Relaxed surfaces of ZnAl2SSe3 (R-3m)

Miller indices refer to the conventional cell with roughly a = 7.4 Å, c = 18.0 Å. A slab's termination, or an adsorbate's site, needn't be the most stable one. Unless it was free, the lattice is the bulk crystal's, which may come from another functional.

A (12-32) slab (20 Al, 10 S, 30 Se and 10 Zn atoms), relaxed in r2SCAN+rVV10 with the first 22 atoms held:
70
Lattice="10.4095 0 0 -5.2038 11.6379 0 0 0 25.709" pbc="T T F"
Zn 1.41 0.436 11.024
Se 7.726 2.241 11.625
Se -0.064 8.168 11.553
Al 5.205 2.327 11.654
Se 2.684 2.414 11.683
Al -2.602 8.146 11.654
Se 5.27 8.125 11.756
Zn -1.409 4.219 12.285
Se 5.269 0.044 12.724
S 2.758 5.611 12.749
Al 7.807 0 12.818
Al 5.205 5.819 12.818
S 7.653 6.027 12.887
Se 5.141 11.594 12.912
Zn 1.411 7.419 13.351
Se 5.141 3.512 13.88
Al 2.603 3.491 13.982
Se -2.683 9.224 13.953
Al 5.206 9.31 13.982
Se 2.685 9.397 14.011
Se 0.065 3.47 14.084
Zn -1.409 11.202 14.612
Se -2.959 11.389 6.712
Se 2.882 11.602 6.771
Al 5.079 11.156 7.364
S 8.196 3.24 8.018
Se 5.389 8.907 7.984
Zn 3.114 1.516 8.056
Se -0.179 9.334 8.097
S 2.147 3.555 8.174
Al -2.656 9.501 8.346
Al -0.037 3.22 8.743
Al 7.74 0.982 8.942
Se 2.46 6.818 9.036
Zn 7.15 4.801 9.235
Se 5.201 1.159 9.321
Se -2.383 7.015 9.274
Se -0.154 0.931 9.358
Al 0.108 7.249 9.371
Zn 3.731 8.745 9.859
Al 2.568 4.703 10.39
Al 0.026 10.466 10.386
Se 5.14 4.611 10.535
Se 0.068 4.82 10.483
S -2.441 10.299 10.51
S 2.415 10.653 10.48
S 2.417 1.34 15.097
Se -0.102 6.822 15.122
Al -2.609 6.973 15.067
Se 5.266 7.03 15.057
S 7.911 0.966 15.209
Al -0.073 1.274 15.245
Zn 6.215 2.608 15.976
Al 2.444 10.336 16.208
Se 7.814 4.657 16.314
Se 2.502 4.784 16.253
Se 4.981 10.499 16.383
Al -0.033 4.636 16.494
Se 0.054 10.527 16.615
Al 2.733 2.52 17.064
Zn 3.861 6.656 17.093
Al 0.154 8.137 17.139
S -2.383 8.25 17.093
Se 0.288 2.366 17.531
S 2.402 8.419 17.592
Zn 5.858 8.736 17.705
Se 4.873 2.297 17.931
Al -2.647 6.252 18.111
Se -0.274 6.115 18.648
Se 5.516 6.735 18.99

A (10-14) slab (12 Al, 6 S, 18 Se and 6 Zn atoms), relaxed in r2SCAN+rVV10:
42
Lattice="7.3609 0 0 0 10.4095 0 0 0 25.0046" pbc="T T F"
Se 5.778 0.329 6.694
Se 4.876 4.785 6.762
Al 5.343 2.627 7.602
Zn 4.5 9.215 7.797
Se 0.152 2.496 8.604
Se 7.321 8.006 8.767
Al 7.157 0.108 8.929
S 3.496 2.568 8.851
Al 3.867 4.856 8.901
S 3.659 7.605 8.976
Se 1.958 5.278 10.539
Al 1.741 7.83 10.566
Al 5.572 7.761 10.591
Se 1.698 10.341 10.632
Zn 0.057 3.679 10.709
Se 5.497 5.229 10.695
Se 5.527 10.326 10.726
Zn 3.626 1.407 10.76
Se 3.649 7.681 12.272
S 7.351 7.946 12.293
Al 0.023 -0.001 12.502
Al 3.661 5.204 12.502
S 7.351 2.461 12.711
Se 3.649 2.727 12.732
Zn 3.626 9.001 14.245
Se 5.527 0.082 14.279
Se 5.497 5.178 14.31
Zn 0.057 6.728 14.295
Se 1.698 0.066 14.372
Al 1.741 2.577 14.438
Al 5.572 2.646 14.413
Se 1.958 5.13 14.465
S 3.659 2.803 16.029
Al 3.867 5.552 16.104
Al 7.157 10.3 16.075
Se 7.321 2.401 16.238
S 3.496 7.839 16.153
Se 0.152 7.912 16.401
Zn 4.5 1.193 17.208
Al 5.343 7.781 17.403
Se 4.876 5.623 18.242
Se 5.778 10.078 18.311

A (01-12) slab (16 Al, 8 S, 24 Se and 8 Zn atoms), relaxed in r2SCAN+rVV10 with the first 26 atoms held:
56
Lattice="7.3609 0 0 0 14.7209 0 0 0 24.3495" pbc="T T F"
Se 1.737 1.829 10.7
Se 5.624 1.829 10.7
Se 1.737 9.189 10.7
Se 5.624 9.189 10.7
Al 0 0.001 10.765
Al 0 3.681 10.765
Se 1.737 5.533 10.829
Se 5.624 5.533 10.829
Al 0 7.361 10.765
Al 0 11.042 10.765
Se 1.737 12.894 10.829
Se 5.624 12.894 10.829
Zn 3.68 1.687 12.175
Zn 3.68 9.048 12.175
S 0 3.9 13.212
S 0 11.261 13.212
Se 0 7.27 13.286
Se 0 14.631 13.286
Se 3.68 3.773 13.449
Al 1.84 5.521 13.367
Al 5.521 5.521 13.367
Se 3.68 11.133 13.449
Al 1.84 12.882 13.367
Al 5.521 12.882 13.367
S 3.68 7.142 13.522
S 3.68 14.503 13.522
Se 3.68 3.478 7.749
Se 3.68 10.988 7.7
Se 0 7.712 7.841
S 3.68 0.157 7.918
Zn 0 5.477 7.86
S 3.68 7.68 7.963
Se 0 0.203 8.072
Al 1.999 1.695 8.315
Al 5.362 1.695 8.315
S 0 3.396 8.295
Al 1.986 9.345 8.322
Al 5.375 9.345 8.322
S 0 10.763 8.328
Zn 3.68 5.612 9.134
Zn 3.68 12.936 9.249
Zn 0 9.446 14.749
Zn 0 1.904 14.755
Al 3.68 7.763 15.721
Al 3.68 3.279 15.797
Al 3.68 11.146 15.848
Al 3.68 14.612 15.802
Se 2.182 5.526 16.046
Se 5.179 5.526 16.046
Se 1.912 12.878 15.977
Se 5.448 12.878 15.977
Se 1.943 1.763 16.311
Se 5.417 1.763 16.311
Se 1.95 9.291 16.298
Se 5.411 9.291 16.298
Zn 0 5.586 16.407

A (12-32) slab (32 Al, 16 S, 48 Se and 16 Zn atoms), relaxed in r2SCAN+rVV10 with the first 42 atoms held:
112
Lattice="10.4095 0 0 -5.2038 11.6379 0 0 0 32.6921" pbc="T T F"
S 7.653 6.027 12.887
Se 5.141 11.594 12.912
Zn 1.411 7.419 13.351
Se 5.141 3.512 13.88
Al 2.603 3.491 13.982
Se -2.683 9.224 13.953
Al 5.206 9.31 13.982
Se 2.685 9.397 14.011
Se 0.065 3.47 14.084
Zn -1.409 11.202 14.612
S 7.962 0.956 15.076
Al 0 1.163 15.146
Al -2.602 6.982 15.146
Se 5.27 7.026 15.052
S 2.448 1.371 15.215
Se -0.064 6.938 15.24
Zn 6.615 2.763 15.679
Se 5.141 10.495 16.208
Se 2.522 4.568 16.281
Al 0.001 4.655 16.31
Se 7.889 4.741 16.338
Al 2.603 10.474 16.31
Se 0.066 10.453 16.411
Zn 3.796 6.546 16.94
Se 0.065 2.371 17.379
S -2.446 7.938 17.404
Al 2.603 2.327 17.473
Al 0.001 8.146 17.473
S 2.448 8.354 17.543
Se 5.141 2.283 17.568
Zn -3.794 9.746 18.007
Se -0.064 5.84 18.536
Al 5.205 0 18.637
Al -2.602 5.819 18.637
Se 2.522 11.551 18.608
Se 2.684 0.086 18.666
Se 5.27 5.797 18.739
Zn 9 1.891 19.268
S 2.758 3.283 19.732
Se 0.066 9.354 19.707
Al 5.205 3.491 19.801
Al 2.603 9.31 19.801
Se -2.943 11.436 6.731
Se 8.131 0.008 6.818
Al 5.117 11.218 7.432
S 8.241 3.271 8.028
Se 5.408 8.943 7.983
Zn 3.114 1.563 8.079
Se -0.179 9.345 8.135
S 2.147 3.607 8.185
Al -2.648 9.552 8.368
Al -0.018 3.246 8.805
Al 7.811 1.031 8.978
Se 2.426 6.871 9.049
Zn 7.179 4.821 9.247
Se 5.213 1.192 9.297
Se -2.375 7.045 9.306
Se -0.066 0.956 9.456
Al 0.094 7.289 9.493
Zn 3.749 8.772 9.846
Al 2.558 4.761 10.356
Al 0.016 10.516 10.369
Se 5.148 4.638 10.515
S -2.435 10.315 10.543
S 2.423 10.665 10.473
Se 0.05 4.841 10.561
Zn 1.524 0.472 11.224
Se 7.709 2.21 11.522
Al 5.222 2.349 11.615
Se 2.71 2.499 11.661
Al -2.607 8.116 11.654
Se 5.268 8.125 11.726
Se -0.075 8.284 11.664
Zn -1.495 4.144 12.357
Se 5.255 0.07 12.678
S 2.773 5.628 12.707
Al 5.192 5.831 12.81
Al 2.574 11.635 12.766
S 7.64 3.689 19.819
Se 5.124 9.299 19.979
Zn 1.406 5.052 20.279
Al 2.595 1.178 20.925
Se 5.126 1.176 20.898
Se -2.669 6.951 20.881
Se 2.679 7.025 20.883
Al 5.213 7.012 20.987
Se 0.058 1.166 21.132
Zn -1.192 8.754 21.748
Se 5.286 4.711 22.018
Al 7.821 4.68 21.989
Se -0.091 4.498 22.086
S -2.722 10.599 22.057
S 2.714 10.25 22.183
Al 5.185 10.576 22.254
Zn 6.232 0.257 22.977
Al 2.487 7.938 23.122
Se 2.512 2.438 23.223
Se 7.827 2.327 23.271
Se 4.994 8.148 23.362
Al -0.025 2.3 23.486
Se 0.136 8.179 23.713
Al 2.76 0.16 24.001
S -2.366 5.92 24.042
Zn 3.903 4.265 24.061
Al 0.189 5.759 24.126
Se 0.322 0.017 24.522
S 2.446 6.032 24.522
Zn 5.872 6.376 24.681
Se -0.322 11.6 24.923
Al 7.776 3.917 25.057
Se -0.267 3.772 25.633
Se 5.543 4.373 25.959
